Relaxed structures from a DFT study of cyclo[C(CH(CH3)2)CH2CH2C(CH3)CHCH] adsorbed on Ru(10-11)

They can include metastable forms and reference structures, such as a clean host or a free molecule. Learned potentials proposed many of the starting structures, and made any amorphous part.

A slab (C10H16Ru96), relaxed in rev-vdW-DF2 with the first 48 atoms held:
122
Lattice="12.7002 0 0 -2.2867 12.4927 0 0 0 25" pbc="T T F"
Ru -0.196 1.928 6
Ru 6.154 1.928 6
Ru 1.54 4.01 6
Ru 7.89 4.01 6
Ru 3.275 6.092 6
Ru 9.625 6.092 6
Ru -1.339 8.174 6
Ru 5.011 8.174 6
Ru 0.396 10.256 6
Ru 6.746 10.256 6
Ru 2.132 12.338 6
Ru 8.482 12.338 6
Ru 2.401 1.528 6.343
Ru 8.751 1.528 6.343
Ru 4.136 3.61 6.343
Ru 10.486 3.61 6.343
Ru -0.478 5.692 6.343
Ru 5.872 5.692 6.343
Ru 1.257 7.774 6.343
Ru 7.607 7.774 6.343
Ru 2.993 9.856 6.343
Ru 9.343 9.856 6.343
Ru -1.622 11.938 6.343
Ru 4.728 11.938 6.343
Ru 4.419 1.61 8.058
Ru 10.769 1.61 8.058
Ru -0.196 3.692 8.058
Ru 6.154 3.692 8.058
Ru 1.54 5.774 8.058
Ru 7.89 5.774 8.058
Ru 3.275 7.856 8.058
Ru 9.625 7.856 8.058
Ru -1.339 9.939 8.058
Ru 5.011 9.939 8.058
Ru 0.396 12.021 8.058
Ru 6.746 12.021 8.058
Ru 0.665 1.21 8.401
Ru 7.015 1.21 8.401
Ru 2.401 3.292 8.401
Ru 8.751 3.292 8.401
Ru 4.136 5.374 8.401
Ru 10.486 5.374 8.401
Ru -0.478 7.456 8.401
Ru 5.872 7.456 8.401
Ru 1.257 9.539 8.401
Ru 7.607 9.539 8.401
Ru 2.993 11.621 8.401
Ru 9.343 11.621 8.401
Ru 2.673 1.302 10.142
Ru -0.202 5.467 10.146
Ru 6.138 5.46 10.148
Ru 9.021 1.296 10.163
Ru 4.406 3.384 10.15
Ru 10.755 3.387 10.157
Ru 1.531 7.544 10.152
Ru 7.887 7.542 10.153
Ru 3.263 9.631 10.157
Ru 9.624 9.619 10.152
Ru -1.346 11.711 10.151
Ru 5.005 11.713 10.163
Ru 5.274 0.894 10.485
Ru 11.61 0.902 10.479
Ru 6.999 2.94 10.519
Ru 0.656 2.977 10.475
Ru 2.405 5.062 10.476
Ru 8.735 5.058 10.484
Ru 10.483 7.14 10.478
Ru 4.134 7.155 10.472
Ru -0.479 9.23 10.484
Ru 5.864 9.237 10.485
Ru 1.259 11.313 10.496
Ru 7.597 11.313 10.471
Ru 0.951 0.954 12.138
Ru 2.655 3.069 12.142
Ru 4.437 5.149 12.139
Ru 10.793 5.135 12.146
Ru -0.178 7.202 12.143
Ru 6.175 7.21 12.143
Ru 1.555 9.286 12.147
Ru 7.928 9.279 12.138
Ru 9.66 11.353 12.129
Ru 9.057 3.066 12.15
Ru 3.297 11.334 12.175
Ru 7.337 0.933 12.279
Ru 3.487 0.565 12.436
Ru 9.955 0.583 12.427
Ru 11.636 2.677 12.421
Ru 0.655 4.751 12.425
Ru 7.011 4.777 12.415
Ru 2.392 6.828 12.425
Ru 8.746 6.832 12.431
Ru 4.126 8.868 12.423
Ru 10.481 8.897 12.431
Ru 5.91 10.916 12.434
Ru -0.492 10.99 12.425
Ru 5.283 2.699 12.507
C 6.074 0.375 14.049
C 4.912 1.275 14.116
H 3.544 11.778 14.217
H 3.917 0.763 14.369
H 8.14 2.822 14.395
H 5.932 11.233 14.441
H 10.145 0.704 14.476
C 7.403 0.772 14.47
C 5.05 2.616 14.664
H 2.906 3.029 14.651
C 7.579 2.16 15.094
C 5.972 12.163 15.097
C 3.817 3.284 15.227
H 3.918 4.381 15.22
C 9.728 0.041 15.285
H 8.079 11.643 15.354
C 6.283 2.865 15.511
H 6.463 3.951 15.591
H 8.229 2.082 15.982
H 9.875 0.645 16.195
H 3.647 2.964 16.274
H 4.364 11.277 16.297
C 5.376 11.685 16.432
H 6.02 2.526 16.536
H 6.005 10.902 16.879
H 7.605 0.033 17.143

A slab (C10H16Ru96), relaxed in rev-vdW-DF2 with the first 48 atoms held:
122
Lattice="12.7002 0 0 -2.2867 12.4927 0 0 0 25" pbc="T T F"
Ru -0.196 1.928 6
Ru 6.154 1.928 6
Ru 1.54 4.01 6
Ru 7.89 4.01 6
Ru 3.275 6.092 6
Ru 9.625 6.092 6
Ru -1.339 8.174 6
Ru 5.011 8.174 6
Ru 0.396 10.256 6
Ru 6.746 10.256 6
Ru 2.132 12.338 6
Ru 8.482 12.338 6
Ru 2.401 1.528 6.343
Ru 8.751 1.528 6.343
Ru 4.136 3.61 6.343
Ru 10.486 3.61 6.343
Ru -0.478 5.692 6.343
Ru 5.872 5.692 6.343
Ru 1.257 7.774 6.343
Ru 7.607 7.774 6.343
Ru 2.993 9.856 6.343
Ru 9.343 9.856 6.343
Ru -1.622 11.938 6.343
Ru 4.728 11.938 6.343
Ru 4.419 1.61 8.058
Ru 10.769 1.61 8.058
Ru -0.196 3.692 8.058
Ru 6.154 3.692 8.058
Ru 1.54 5.774 8.058
Ru 7.89 5.774 8.058
Ru 3.275 7.856 8.058
Ru 9.625 7.856 8.058
Ru -1.339 9.939 8.058
Ru 5.011 9.939 8.058
Ru 0.396 12.021 8.058
Ru 6.746 12.021 8.058
Ru 0.665 1.21 8.401
Ru 7.015 1.21 8.401
Ru 2.401 3.292 8.401
Ru 8.751 3.292 8.401
Ru 4.136 5.374 8.401
Ru 10.486 5.374 8.401
Ru -0.478 7.456 8.401
Ru 5.872 7.456 8.401
Ru 1.257 9.539 8.401
Ru 7.607 9.539 8.401
Ru 2.993 11.621 8.401
Ru 9.343 11.621 8.401
Ru 2.679 1.297 10.149
Ru 4.406 3.378 10.146
Ru 10.765 3.381 10.149
Ru -0.204 5.459 10.146
Ru 1.532 7.547 10.146
Ru 3.258 9.632 10.142
Ru -1.347 11.714 10.145
Ru 4.985 11.72 10.117
Ru 9.028 1.296 10.153
Ru 6.151 5.46 10.16
Ru 7.882 7.547 10.156
Ru 9.621 9.623 10.154
Ru 5.285 0.877 10.491
Ru 11.621 0.894 10.48
Ru 0.659 2.982 10.474
Ru 7.012 2.973 10.487
Ru 2.398 5.065 10.486
Ru 8.744 5.061 10.478
Ru 10.476 7.144 10.476
Ru 4.126 7.165 10.474
Ru -0.478 9.228 10.484
Ru 5.849 9.246 10.519
Ru 1.28 11.294 10.502
Ru 7.584 11.304 10.485
Ru 0.961 0.96 12.142
Ru 7.33 0.996 12.146
Ru 2.696 3.049 12.144
Ru 9.059 3.051 12.139
Ru 10.788 5.122 12.144
Ru -0.192 7.191 12.131
Ru 7.927 9.282 12.144
Ru 9.655 11.361 12.137
Ru 4.462 5.106 12.157
Ru 6.199 7.183 12.155
Ru 1.528 9.265 12.162
Ru 3.296 11.355 12.177
Ru 3.522 0.596 12.414
Ru 9.933 0.606 12.418
Ru 5.261 2.661 12.42
Ru 11.627 2.669 12.424
Ru 0.645 4.737 12.419
Ru 7.026 4.732 12.435
Ru 2.358 6.776 12.432
Ru 8.753 6.826 12.429
Ru 10.481 8.905 12.431
Ru -0.494 11.006 12.416
Ru 5.952 11.006 12.5
Ru 4.154 8.848 12.582
H 4.295 6.902 12.929
H 1.272 9.365 14.188
C 3.557 11.152 14.321
C 4.894 11.735 14.385
H 7.225 0.334 14.541
C 3.409 9.708 14.568
H 2.436 7.07 14.675
C 4.589 8.924 14.75
C 6.078 10.972 14.666
H 2.755 11.805 14.686
H 9.681 0.218 14.804
H 6.746 8.933 14.907
C 2.034 9.217 15.026
H 4.451 7.916 15.149
H 8.199 11.136 15.096
C 5.885 9.565 15.189
C 7.266 11.698 15.25
C 1.979 7.749 15.429
H 0.937 7.428 15.563
H 1.254 11.107 15.856
C 1.47 10.078 16.171
H 5.889 9.603 16.305
H 7.131 11.855 16.338
H 2.523 7.577 16.372
H 0.53 9.64 16.537
H 2.186 10.112 17.008

A slab (C10H16Ru96), relaxed in rev-vdW-DF2 with the first 48 atoms held:
122
Lattice="12.7002 0 0 -2.2867 12.4927 0 0 0 25" pbc="T T F"
Ru -0.196 1.928 6
Ru 6.154 1.928 6
Ru 1.54 4.01 6
Ru 7.89 4.01 6
Ru 3.275 6.092 6
Ru 9.625 6.092 6
Ru -1.339 8.174 6
Ru 5.011 8.174 6
Ru 0.396 10.256 6
Ru 6.746 10.256 6
Ru 2.132 12.338 6
Ru 8.482 12.338 6
Ru 2.401 1.528 6.343
Ru 8.751 1.528 6.343
Ru 4.136 3.61 6.343
Ru 10.486 3.61 6.343
Ru -0.478 5.692 6.343
Ru 5.872 5.692 6.343
Ru 1.257 7.774 6.343
Ru 7.607 7.774 6.343
Ru 2.993 9.856 6.343
Ru 9.343 9.856 6.343
Ru -1.622 11.938 6.343
Ru 4.728 11.938 6.343
Ru 4.419 1.61 8.058
Ru 10.769 1.61 8.058
Ru -0.196 3.692 8.058
Ru 6.154 3.692 8.058
Ru 1.54 5.774 8.058
Ru 7.89 5.774 8.058
Ru 3.275 7.856 8.058
Ru 9.625 7.856 8.058
Ru -1.339 9.939 8.058
Ru 5.011 9.939 8.058
Ru 0.396 12.021 8.058
Ru 6.746 12.021 8.058
Ru 0.665 1.21 8.401
Ru 7.015 1.21 8.401
Ru 2.401 3.292 8.401
Ru 8.751 3.292 8.401
Ru 4.136 5.374 8.401
Ru 10.486 5.374 8.401
Ru -0.478 7.456 8.401
Ru 5.872 7.456 8.401
Ru 1.257 9.539 8.401
Ru 7.607 9.539 8.401
Ru 2.993 11.621 8.401
Ru 9.343 11.621 8.401
Ru 4.397 3.39 10.12
Ru 10.759 3.386 10.148
Ru -0.199 5.46 10.146
Ru 1.527 7.549 10.149
Ru 7.886 7.546 10.15
Ru 9.616 9.622 10.149
Ru -1.342 11.708 10.147
Ru 2.687 1.284 10.168
Ru 9.029 1.294 10.152
Ru 6.147 5.462 10.154
Ru 3.267 9.622 10.153
Ru 5.008 11.71 10.153
Ru 5.272 0.921 10.504
Ru 11.624 0.898 10.475
Ru 0.685 2.967 10.492
Ru 6.994 2.981 10.488
Ru 2.407 5.046 10.486
Ru 8.74 5.061 10.485
Ru 4.134 7.136 10.488
Ru 10.478 7.143 10.475
Ru -0.485 9.225 10.482
Ru 5.865 9.224 10.479
Ru 1.249 11.311 10.482
Ru 7.6 11.307 10.475
Ru 0.927 0.932 12.14
Ru 7.332 0.947 12.145
Ru 9.068 3.033 12.141
Ru 10.784 5.125 12.143
Ru 4.444 5.16 12.149
Ru -0.179 7.211 12.146
Ru 6.178 7.219 12.142
Ru 1.561 9.29 12.146
Ru 7.907 9.288 12.145
Ru 3.316 11.349 12.127
Ru 9.635 11.362 12.134
Ru 2.697 3.032 12.165
Ru 9.897 0.571 12.425
Ru 11.622 2.671 12.415
Ru 0.644 4.758 12.411
Ru 7.051 4.769 12.425
Ru 2.383 6.833 12.419
Ru 8.753 6.84 12.426
Ru 4.131 8.901 12.43
Ru 10.475 8.909 12.423
Ru -0.518 10.95 12.418
Ru 5.875 10.989 12.429
Ru 5.369 2.681 12.512
Ru 3.527 0.521 12.587
H 2.336 12.428 13.892
C 2.981 2.788 14.303
C 4.286 3.441 14.341
C 2.901 1.336 14.531
H 4.264 4.539 14.466
H 6.83 4.454 14.52
H 0.723 1.24 14.638
H 8.236 2.291 14.604
C 5.502 2.75 14.69
H 2.137 3.38 14.692
C 4.138 0.593 14.857
C 1.618 0.845 15.162
H 6.262 0.792 15.21
H -0.739 12.24 15.163
C 5.345 1.39 15.346
C 6.628 3.62 15.263
C 7.939 2.877 15.494
H 1.641 12.216 15.498
H 8.75 3.587 15.714
H 1.555 1.2 16.21
H 7.859 2.181 16.345
H 5.218 1.53 16.441
H 5.31 4.979 16.385
C 6.193 4.345 16.549
H 7.008 4.984 16.919
H 5.952 3.615 17.339

A slab (C10H16Ru96), relaxed in rev-vdW-DF2 with the first 48 atoms held:
122
Lattice="12.7002 0 0 -2.2867 12.4927 0 0 0 25" pbc="T T F"
Ru -0.196 1.928 6
Ru 6.154 1.928 6
Ru 1.54 4.01 6
Ru 7.89 4.01 6
Ru 3.275 6.092 6
Ru 9.625 6.092 6
Ru -1.339 8.174 6
Ru 5.011 8.174 6
Ru 0.396 10.256 6
Ru 6.746 10.256 6
Ru 2.132 12.338 6
Ru 8.482 12.338 6
Ru 2.401 1.528 6.343
Ru 8.751 1.528 6.343
Ru 4.136 3.61 6.343
Ru 10.486 3.61 6.343
Ru -0.478 5.692 6.343
Ru 5.872 5.692 6.343
Ru 1.257 7.774 6.343
Ru 7.607 7.774 6.343
Ru 2.993 9.856 6.343
Ru 9.343 9.856 6.343
Ru -1.622 11.938 6.343
Ru 4.728 11.938 6.343
Ru 4.419 1.61 8.058
Ru 10.769 1.61 8.058
Ru -0.196 3.692 8.058
Ru 6.154 3.692 8.058
Ru 1.54 5.774 8.058
Ru 7.89 5.774 8.058
Ru 3.275 7.856 8.058
Ru 9.625 7.856 8.058
Ru -1.339 9.939 8.058
Ru 5.011 9.939 8.058
Ru 0.396 12.021 8.058
Ru 6.746 12.021 8.058
Ru 0.665 1.21 8.401
Ru 7.015 1.21 8.401
Ru 2.401 3.292 8.401
Ru 8.751 3.292 8.401
Ru 4.136 5.374 8.401
Ru 10.486 5.374 8.401
Ru -0.478 7.456 8.401
Ru 5.872 7.456 8.401
Ru 1.257 9.539 8.401
Ru 7.607 9.539 8.401
Ru 2.993 11.621 8.401
Ru 9.343 11.621 8.401
Ru 3.268 9.637 10.129
Ru 5.004 11.699 10.147
Ru 2.678 1.296 10.152
Ru 9.026 1.295 10.152
Ru 4.406 3.377 10.152
Ru 10.765 3.381 10.152
Ru -0.202 5.46 10.151
Ru 6.148 5.472 10.162
Ru 1.538 7.544 10.156
Ru 7.88 7.541 10.162
Ru 9.615 9.627 10.161
Ru -1.345 11.712 10.153
Ru 5.283 0.888 10.482
Ru 11.623 0.9 10.484
Ru 0.66 2.98 10.48
Ru 7.01 2.989 10.479
Ru 2.393 5.066 10.484
Ru 8.741 5.065 10.478
Ru 10.476 7.145 10.48
Ru 4.128 7.16 10.493
Ru -0.49 9.221 10.476
Ru 5.866 9.222 10.473
Ru 1.266 11.301 10.488
Ru 7.593 11.312 10.485
Ru 0.972 0.958 12.147
Ru 7.317 0.979 12.13
Ru 2.703 3.036 12.147
Ru 9.053 3.049 12.141
Ru 4.445 5.101 12.134
Ru 10.791 5.12 12.143
Ru -0.185 7.2 12.139
Ru 1.527 9.293 12.139
Ru 9.652 11.372 12.14
Ru 6.167 7.195 12.183
Ru 7.931 9.288 12.152
Ru 3.293 11.366 12.167
Ru 3.544 0.577 12.425
Ru 9.904 0.609 12.423
Ru 5.273 2.654 12.424
Ru 11.626 2.668 12.427
Ru 0.649 4.737 12.428
Ru 7.018 4.727 12.43
Ru 2.394 6.795 12.431
Ru 8.767 6.808 12.43
Ru 10.498 8.905 12.428
Ru -0.483 10.992 12.429
Ru 4.096 8.871 12.515
Ru 5.943 10.994 12.513
C 5.417 8.527 14.191
H 3.302 6.583 14.277
H 5.949 7.536 14.268
C 6.307 9.702 14.285
H 3.725 11.546 14.262
H 7.374 9.482 14.486
C 4.052 8.595 14.688
C 5.82 11.003 14.677
H 1.329 8.124 15.032
H 7.807 11.831 14.997
C 4.363 11.118 15.096
H 8.757 0.51 15.216
C 3.362 7.304 15.157
C 6.774 11.954 15.365
C 3.728 9.808 15.547
H 2.64 9.949 15.614
H 5.179 6.212 15.748
C 1.948 7.51 15.706
H 1.448 6.538 15.821
H 4.267 11.881 15.889
C 4.22 6.534 16.176
H 3.687 5.634 16.518
H 6.785 11.766 16.457
H 4.08 9.585 16.577
H 1.975 7.994 16.695
H 4.425 7.166 17.055
